Trigonal CaBe5P4 from first principles

This crystal was derived from CaMg5P4 (P-3m1; itself a constructed crystal) by replacing Mg by Be.

Our DFT code relaxed the cell in r2SCAN, with our DFT code's soft PAW datasets, plane waves to 500 eV, Gaussian smearing of 0.1 eV. A copy was also relaxed with the hybrid HSE06 (our DFT code) and PBEsol (VASP).

Computing times, on virtual CPUs of a shared Intel Xeon server
Method | k-points | One run
r2SCAN (our DFT code) | 8×8×2 | 80 s on 1 CPU
r2SCAN (VASP) | 8×8×2 | not given
PBEsol (VASP) | 8×8×2 | not given
r2SCAN (our DFT code, second run) | 8×8×2 | 53 s on 1 CPU
DD-PBE0 (our DFT code) | 5×5×1 | 80 s on 1 CPU
HSE06 (our DFT code) | 8×8×2 | 3.5 min on 2 CPUs
One run is the wall time to compute the 10-atom cell from scratch, at fixed geometry with those k-points, plus any analysis of its bands, orbitals and charges, which differs between methods. One run of DD-PBE0 (our DFT code) leaves out the run for its permittivity.

A machine-learned potential finds that this structure, once disturbed, distorts and gains at least 66 meV per atom. The formation energy's elemental references include orthorhombic P.

The crystal is trigonal (P-3m1). Its primitive cell in JSON:
{"lattice_angstrom": [[-1.8134, -3.141, 0.0], [3.6269, 0.0, 0.0], [0.0, 0.0, 12.3786]], "species": ["Be", "Be", "Be", "Be", "Be", "P", "P", "P", "P", "Ca"], "fractional": [[0.0, 0.0, 0.5], [0.3333, 0.6667, 0.2084], [0.6667, 0.3333, 0.7916], [0.3333, 0.6667, 0.6688], [0.6667, 0.3333, 0.3312], [0.3333, 0.6667, 0.3889], [0.6667, 0.3333, 0.6111], [0.3333, 0.6667, 0.8459], [0.6667, 0.3333, 0.1541], [0.0, 0.0, 0.0]]}

Method | Band gap (eV) | Formation energy (eV/atom) | Volume per atom (Å³) | Harmonic-mean electron mass (m_e)
r2SCAN | 0.78 | −0.488 | 14.10 | 0.500
HSE06 | 1.12 | −0.476 | 13.98 | 0.494
PBEsol | 0.42 | −0.431 | 13.79 | 0.467

In r2SCAN the gap is indirect; the valence edge is mainly P p; the conduction edge is mainly Ca d and Be s.

At 0 K, the machine-learned potential PET-OMat-S finds it unstable against strain.